Relaxed surfaces of Ba2Te7O16 (C2)

Miller indices refer to the conventional cell with roughly a = 13.7 Å, b = 4.7 Å, c = 16.1 Å, beta = 116.0°. A slab's termination, or an adsorbate's site, needn't be the most stable one. Unless it was free, the lattice is the bulk crystal's, which may come from another functional.

A (100) slab (4 Ba, 32 O and 14 Te atoms), relaxed in r2SCAN with the first 18 atoms held:
50
Lattice="4.6189 0 0 0 16.1033 0 0 0 28.5386" pbc="T T F"
O 3.06 12.578 11.925
O 0.543 3.701 12.083
O 2.301 7.477 12.205
Ba 4.6 6.342 12.894
O 2.313 15.027 13.174
Te 2.57 13.215 13.668
O 4.069 1.581 13.772
O 4.301 8.765 14.003
Te 0.627 2.964 14.153
O 4.301 13.266 14.303
O 4.069 4.347 14.535
Te 2.57 8.817 14.639
O 2.313 7.005 15.133
Ba 4.6 15.689 15.413
O 2.301 14.555 16.102
O 0.543 2.228 16.223
O 3.06 9.454 16.381
O 1.844 4.674 16.501
O 1.921 5.362 7.928
Te 0.253 5.662 8.558
O 4.404 4.088 9.478
Ba 2.275 13.002 9.575
O 0.001 11.714 9.912
O 2.782 15.297 10.148
O 0.763 6.537 10.239
O 4.151 1.636 10.301
Te 1.032 2.758 10.522
Te 1.981 8.18 10.513
O 0.26 8.996 10.733
O 2.57 10.142 11.121
Te 4.317 10.797 11.515
Te 3.383 0.217 11.581
O 1.833 1.281 11.792
Te 3.511 5.524 16.531
Te 4.296 11.24 16.784
O 2.545 11.906 17.155
O 0.236 13.06 17.529
Te 1.139 3.105 17.834
O 4.124 4.132 17.805
Te 1.961 13.85 17.789
O 0.704 15.497 18.084
O 3.112 6.587 18.191
O 4.594 10.376 18.406
Ba 2.24 9.134 18.872
O 4.546 1.909 18.986
O 1.411 4.717 19.569
Te 0.415 0.272 19.804
Te 2.908 5.71 19.975
O 2.166 0.462 20.225
O 2.146 7.267 20.6

A (001) slab (2 Ba, 16 O and 7 Te atoms), relaxed in r2SCAN:
25
Lattice="4.6189 0 0 2.3094 6.7852 0 0 0 29.4746" pbc="T T F"
O 2.872 0.095 7.703
Te 6.459 5.855 8.438
Te 4.904 2.933 9.685
O 5.16 4.896 9.654
O 2.085 2.606 9.778
O 0.073 0.165 9.865
Ba 2.343 0.384 11.167
O 4.505 2.757 11.523
O 5.136 5.252 13.162
Te 5.682 3.438 13.362
O 1.713 0.945 13.663
O 4.097 2.867 14.222
Te 2.893 0 14.737
O 1.788 3.919 15.253
O 4.022 5.841 15.812
Te 3.372 3.347 16.112
O 2.827 1.533 16.312
O 2.196 4.028 17.952
Ba 4.652 6.401 18.308
O 2.382 6.62 19.61
O 4.394 4.179 19.697
O 2.851 1.889 19.82
Te 2.595 3.852 19.79
Te 4.149 0.931 21.037
O 5.181 6.69 21.771

A (20-1) slab (4 Ba, 32 O and 14 Te atoms), relaxed in r2SCAN with the first 20 atoms held:
50
Lattice="4.6189 0 0 2.3094 14.4874 0 0 0 28.9058" pbc="T T F"
O 4.852 6.947 12.199
Ba 2.291 11.01 12.373
O 4.61 9.691 12.52
Te 0.627 0.117 12.654
O 2.301 5.03 12.789
Ba 4.6 3.711 12.936
O 2.543 7.774 13.109
O 4.069 1.21 13.583
Te 4.301 8.28 13.679
O 2.852 13.064 14.222
O 3.06 9.775 14.684
O 4.301 5.441 14.963
O 2.313 3.369 15.245
O 1.844 0.679 15.504
Te 2.57 5.22 15.561
Te 3.426 13.292 16.025
Te 3.426 1.546 16.068
Te 2.57 9.618 16.533
O 6.462 14.16 16.59
O 2.313 11.47 16.848
O 1.885 4.788 8.008
O 5.006 11.814 8.171
Te 4.866 4.95 8.74
O 4.044 0.568 8.761
O 4.31 3.146 9.005
Te 0.933 1.559 9.262
Te 4.832 10.32 9.334
Te 5.704 13.223 9.658
O 1.97 9.985 9.798
O 4.075 14.095 9.812
O 5.407 5.041 10.603
O 4.603 11.658 10.71
O 0.592 1.686 11.127
Te 1.976 6.437 11.614
O 6.23 13.588 11.775
O 2.802 5.001 17.509
O 4.139 9.4 17.461
O 2.944 1.882 17.817
O 4.113 13.511 18.432
Te 3.839 6.064 18.868
Te 5.645 14.115 19.392
O 2.052 6.522 19.532
Ba 1.689 2.923 19.632
Ba 3.65 11.22 19.607
O 4.054 4.53 19.845
O 1.672 9.35 20.242
O 5.876 12.464 20.291
O 2.444 0.758 20.594
O 4.352 7.306 20.669
Te 1.548 7.714 21.006

A (11-2) slab (6 Ba, 48 O and 21 Te atoms), relaxed in r2SCAN with the first 27 atoms held:
75
Lattice="7.1675 0 0 -2.4689 15.8679 0 0 0 28.862" pbc="T T F"
O 1.87 12.355 12.453
Ba 4.616 5.901 12.8
O 1.368 1.513 13.034
O -0.839 12.13 12.979
O 4.215 3.324 13.188
O 3.56 10.565 13.285
O -0.632 7.664 13.618
Te 1.273 7.889 13.66
Te 5.16 9.357 13.784
O 1.684 6.151 14.294
O 3.987 8.021 14.301
Te 2.446 11.621 14.432
O 3.42 13.196 14.448
O -1.453 15.075 14.477
O 6.009 1.606 14.625
O 6.218 4.521 14.665
Te 1.406 1.418 14.922
Te 4.733 2.92 14.924
O 1.635 3.482 14.925
O 3.302 1.254 15.038
O 1.278 8.848 15.236
Te -1.207 13.535 15.555
Te 0.577 4.8 15.773
O 3.691 10.839 15.883
Ba 2.797 15.307 15.932
O 0.382 14.14 16.444
Ba 3.128 7.687 16.792
O 5.929 6.531 7.748
Ba 6.504 3.995 8.571
O 0.254 15.796 8.841
O 5.634 1.782 9.181
O 4.673 8.657 9.225
O 1.04 6.03 9.261
Te -0.705 7.389 9.256
Te 2.89 6.215 9.64
O 5.653 6.194 10.442
O 4.846 11.294 10.363
Te 3.909 9.734 10.534
O 3.143 4.579 10.556
O -0.078 13.323 10.569
Te 0.238 15.753 10.61
O 0.183 0.027 10.703
O 0.49 3.128 10.689
Te 5.93 1.227 10.899
O 3.032 1.926 10.863
O 2.234 15.524 10.96
O 2.774 7.279 11.16
Te 0.247 11.801 11.519
Ba 4.248 13.591 11.555
Te 1.998 3.208 11.747
O 5.139 8.994 11.914
O -0.201 3.373 17.146
O 4.943 13.945 17.054
O 2.829 5.023 17.29
O 2.122 12.509 17.529
O 5.129 9.489 17.64
Te -0.118 9.868 17.581
Te 3.7 11.055 17.773
O 0.204 8.002 18.233
O 2.416 9.789 18.177
Te 0.766 13.55 18.28
O 6.976 1.107 18.486
O 1.793 15.062 18.587
O 4.883 6.432 18.659
Te -0.103 3.05 18.962
Te 3.153 4.613 19.036
O -0.197 11.02 18.984
O 1.851 3.034 19.139
O 4.514 3.338 19.051
O 0.307 5.415 19.3
Te -0.744 6.917 19.544
Te 4.522 15.445 19.738
Ba 3.63 1.109 20.211
O -0.931 15.638 20.375
O 5.981 0.433 21.017
